Relaxed structures from a DFT study of atomic H adsorbed on fluorinated α-Al2O3(1-102), with 8.2 terminal F and 8.2 bridging F per nm²

They can include metastable forms and reference structures, such as a clean host or a free molecule. Learned potentials proposed many of the starting structures, and made any amorphous part.

A slab (Al60F40HO70, net moment 1 μB), relaxed in r2SCAN+rVV10 with the first 60 atoms held:
171
Lattice="10.7983 0 0 0.6738 11.2722 0 0 0 29" pbc="T T F"
F 8.85 0.266 5
F 0.411 1.904 5.001
F 4.666 2.52 5.001
F 7.024 4.159 5.001
F 0.482 4.775 5.001
F 2.84 6.413 5.001
F 7.095 7.029 5
F 9.453 8.667 5.001
F 2.911 9.284 5.001
F 5.269 10.922 5.001
F 1.98 0.335 6.452
F 6.678 0.714 6.452
F 8.594 2.59 6.452
F 2.493 2.968 6.452
F 4.409 4.844 6.452
F 9.107 5.222 6.452
F 11.023 7.099 6.452
F 4.922 7.477 6.452
F 6.838 9.353 6.452
F 0.738 9.731 6.452
Al 8.525 0.551 6.565
Al 0.829 1.789 6.566
Al 4.34 2.805 6.566
Al 7.442 4.043 6.566
Al 10.954 5.06 6.566
Al 3.258 6.297 6.566
Al 6.769 7.314 6.565
Al 9.871 8.552 6.565
Al 2.585 9.569 6.565
Al 5.686 10.806 6.566
O 10.213 0.896 7.395
O 4.372 1.134 7.395
O 6.029 3.15 7.395
O 10.986 3.389 7.395
O 1.844 5.405 7.395
O 6.801 5.643 7.395
O 8.458 7.659 7.395
O 2.617 7.898 7.395
O 4.273 9.914 7.395
O 9.231 10.152 7.395
Al 2.865 0.33 8.176
Al 6.187 1.45 8.176
Al 9.479 2.585 8.176
Al 2.002 3.704 8.176
Al 5.295 4.839 8.176
Al 8.616 5.959 8.176
Al 1.11 7.094 8.176
Al 4.431 8.213 8.176
Al 7.724 9.348 8.176
Al 11.045 10.468 8.176
O 8.004 1.367 8.489
O 1.796 1.802 8.488
O 3.819 3.622 8.489
O 8.411 4.057 8.489
O 10.433 5.876 8.489
O 4.226 6.311 8.489
O 6.248 8.13 8.489
O 10.84 8.565 8.489
O 2.063 10.385 8.489
O 6.655 10.82 8.489
O 5.491 1.725 9.857
O 10.091 2.156 9.858
O 1.307 3.98 9.859
O 5.904 4.409 9.858
O 7.922 6.231 9.859
O 1.72 6.665 9.86
O 3.736 8.484 9.857
O 8.335 8.916 9.858
O 10.35 10.741 9.857
O 4.15 11.172 9.856
Al 8.585 0.925 10.186
Al 1.11 2.048 10.188
Al 4.401 3.183 10.189
Al 7.719 4.303 10.188
Al 11.016 5.438 10.19
Al 3.536 6.557 10.189
Al 6.832 7.687 10.188
Al 10.15 8.807 10.187
Al 2.65 9.941 10.187
Al 5.966 11.062 10.188
O 7.097 0.092 10.92
O 1.232 0.344 10.923
O 2.912 2.348 10.924
O 7.846 2.602 10.929
O 9.527 4.603 10.928
O 3.659 4.855 10.923
O 5.342 6.855 10.924
O 10.275 7.109 10.931
O 1.158 9.112 10.929
O 6.09 9.36 10.923
Al 3.038 0.637 11.631
Al 6.343 1.764 11.631
Al 9.652 2.895 11.63
Al 2.166 4.022 11.638
Al 5.46 5.149 11.64
Al 8.781 6.269 11.642
Al 1.284 7.403 11.642
Al 4.599 8.519 11.64
Al 7.889 9.655 11.635
Al 11.211 10.778 11.629
O 4.848 0.533 11.987
O 9.45 0.965 11.982
O 0.665 2.792 11.99
O 5.264 3.221 11.991
O 7.275 5.047 11.991
O 1.081 5.478 11.998
O 3.095 7.298 11.995
O 7.699 7.726 11.993
O 9.706 9.556 11.986
O 3.515 9.978 11.985
O 6.925 1.325 13.347
O 2.355 0.873 13.352
O 8.963 3.147 13.371
O 2.748 3.581 13.363
O 4.777 5.393 13.361
O 9.36 5.827 13.374
O 0.596 7.659 13.373
O 5.184 8.087 13.364
O 7.21 9.902 13.357
O 0.998 10.345 13.366
Al 8.723 1.214 13.627
Al 1.302 2.345 13.643
Al 10.3 9.102 13.642
Al 5.459 0.096 13.652
Al 4.568 3.498 13.66
Al 7.868 4.628 13.659
Al 0.383 5.753 13.667
Al 3.71 6.863 13.664
Al 6.996 7.996 13.658
Al 2.837 10.246 13.652
O 10.576 1.546 14.425
O 4.726 1.8 14.466
O 6.386 3.811 14.472
O 0.533 4.045 14.47
O 2.199 6.065 14.471
O 7.163 6.296 14.477
O 8.817 8.321 14.465
O 2.974 8.56 14.465
O 4.631 10.572 14.465
O 9.586 10.816 14.452
Al 9.887 3.154 15.134
Al 11.3 11.113 15.152
Al 3.327 0.9 15.279
Al 6.405 2.135 15.277
Al 2.236 4.394 15.27
Al 5.742 5.409 15.301
Al 8.85 6.657 15.288
Al 1.56 7.672 15.278
Al 4.666 8.896 15.288
Al 8.158 9.914 15.274
F 6.344 0.098 15.398
F 8.269 1.958 15.385
F 2.148 2.333 15.393
F 4.068 4.236 15.422
F 10.693 6.497 15.411
F 4.598 6.866 15.412
F 6.526 8.752 15.419
F 11.215 9.182 15.441
F 2.306 10.992 15.418
F 8.815 4.574 15.463
F 10.349 0.413 16.795
F 10.267 2.701 16.793
F 1.803 4.574 16.837
F 8.686 9.893 16.823
F 3.688 0.801 16.864
H 10.314 1.561 16.928
F 6.149 2.388 16.866
F 6.155 5.283 16.871
F 8.531 6.941 16.86
F 1.943 7.55 16.858
F 4.342 9.185 16.858

A slab (Al60F40HO70, net moment 1 μB), relaxed in r2SCAN+rVV10 with the first 60 atoms held:
171
Lattice="10.7983 0 0 0.6738 11.2722 0 0 0 29" pbc="T T F"
F 8.85 0.266 5
F 0.411 1.904 5.001
F 4.666 2.52 5.001
F 7.024 4.159 5.001
F 0.482 4.775 5.001
F 2.84 6.413 5.001
F 7.095 7.029 5
F 9.453 8.667 5.001
F 2.911 9.284 5.001
F 5.269 10.922 5.001
F 1.98 0.335 6.452
F 6.678 0.714 6.452
F 8.594 2.59 6.452
F 2.493 2.968 6.452
F 4.409 4.844 6.452
F 9.107 5.222 6.452
F 11.023 7.099 6.452
F 4.922 7.477 6.452
F 6.838 9.353 6.452
F 0.738 9.731 6.452
Al 8.525 0.551 6.565
Al 0.829 1.789 6.566
Al 4.34 2.805 6.566
Al 7.442 4.043 6.566
Al 10.954 5.06 6.566
Al 3.258 6.297 6.566
Al 6.769 7.314 6.565
Al 9.871 8.552 6.565
Al 2.585 9.569 6.565
Al 5.686 10.806 6.566
O 10.213 0.896 7.395
O 4.372 1.134 7.395
O 6.029 3.15 7.395
O 10.986 3.389 7.395
O 1.844 5.405 7.395
O 6.801 5.643 7.395
O 8.458 7.659 7.395
O 2.617 7.898 7.395
O 4.273 9.914 7.395
O 9.231 10.152 7.395
Al 2.865 0.33 8.176
Al 6.187 1.45 8.176
Al 9.479 2.585 8.176
Al 2.002 3.704 8.176
Al 5.295 4.839 8.176
Al 8.616 5.959 8.176
Al 1.11 7.094 8.176
Al 4.431 8.213 8.176
Al 7.724 9.348 8.176
Al 11.045 10.468 8.176
O 8.004 1.367 8.489
O 1.796 1.802 8.488
O 3.819 3.622 8.489
O 8.411 4.057 8.489
O 10.433 5.876 8.489
O 4.226 6.311 8.489
O 6.248 8.13 8.489
O 10.84 8.565 8.489
O 2.063 10.385 8.489
O 6.655 10.82 8.489
O 5.492 1.727 9.851
O 10.092 2.158 9.851
O 1.308 3.981 9.851
O 5.908 4.412 9.851
O 7.922 6.236 9.851
O 1.723 6.666 9.851
O 3.737 8.49 9.851
O 8.337 8.921 9.851
O 10.351 10.745 9.851
O 4.152 11.175 9.851
Al 8.59 0.93 10.192
Al 1.109 2.051 10.191
Al 4.405 3.184 10.192
Al 7.723 4.306 10.192
Al 11.019 5.438 10.191
Al 3.538 6.56 10.192
Al 6.834 7.693 10.191
Al 10.152 8.814 10.191
Al 2.65 9.947 10.191
Al 5.967 11.069 10.191
O 7.099 0.093 10.912
O 1.231 0.347 10.912
O 2.914 2.348 10.912
O 7.844 2.601 10.912
O 9.528 4.602 10.911
O 3.66 4.855 10.912
O 5.343 6.857 10.912
O 10.274 7.11 10.912
O 1.159 9.111 10.912
O 6.089 9.364 10.912
Al 3.037 0.643 11.633
Al 6.353 1.766 11.633
Al 9.651 2.898 11.633
Al 2.168 4.02 11.633
Al 5.466 5.152 11.633
Al 8.782 6.274 11.632
Al 1.282 7.406 11.633
Al 4.597 8.529 11.633
Al 7.895 9.661 11.633
Al 11.211 10.783 11.633
O 4.851 0.537 11.976
O 9.451 0.968 11.976
O 0.667 2.792 11.976
O 5.266 3.222 11.975
O 7.28 5.046 11.975
O 1.082 5.477 11.976
O 3.096 7.3 11.976
O 7.695 7.731 11.975
O 9.71 9.555 11.976
O 3.511 9.986 11.976
O 2.349 0.894 13.335
O 6.94 1.329 13.334
O 8.963 3.148 13.334
O 2.757 3.584 13.335
O 4.778 5.402 13.333
O 9.37 5.837 13.332
O 0.594 7.657 13.335
O 5.186 8.092 13.333
O 7.207 9.911 13.334
O 1.001 10.347 13.333
Al 8.755 1.246 13.65
Al 4.572 3.501 13.65
Al 7.895 4.619 13.65
Al 7 8.009 13.649
Al 10.324 9.127 13.65
Al 5.466 0.109 13.65
Al 1.281 2.364 13.651
Al 0.386 5.754 13.65
Al 3.712 6.872 13.65
Al 2.815 10.263 13.651
O 10.571 1.562 14.434
O 4.73 1.801 14.433
O 6.386 3.816 14.432
O 0.546 4.054 14.433
O 2.203 6.071 14.435
O 7.16 6.309 14.432
O 8.816 8.325 14.433
O 2.976 8.563 14.435
O 4.632 10.579 14.434
O 9.588 10.818 14.433
Al 3.319 0.907 15.261
Al 6.417 2.147 15.261
Al 9.933 3.162 15.262
Al 2.233 4.402 15.264
Al 5.75 5.414 15.265
Al 8.846 6.655 15.263
Al 1.562 7.671 15.259
Al 4.662 8.911 15.264
Al 8.177 9.925 15.261
Al 11.275 11.164 15.262
F 6.351 0.105 15.371
F 8.264 1.984 15.372
F 2.167 2.36 15.373
F 4.081 4.24 15.376
F 8.781 4.615 15.371
F 10.693 6.491 15.371
F 4.601 6.867 15.371
F 6.509 8.747 15.373
F 11.208 9.125 15.37
F 2.324 11.001 15.372
F 10.279 0.172 16.828
F 3.73 0.789 16.827
F 6.091 2.425 16.827
F 10.341 3.043 16.828
F 1.896 4.675 16.829
F 6.193 5.29 16.822
F 8.526 6.941 16.829
F 1.962 7.559 16.829
F 4.337 9.187 16.83
F 8.589 9.81 16.827
H 3.939 6.145 18.129
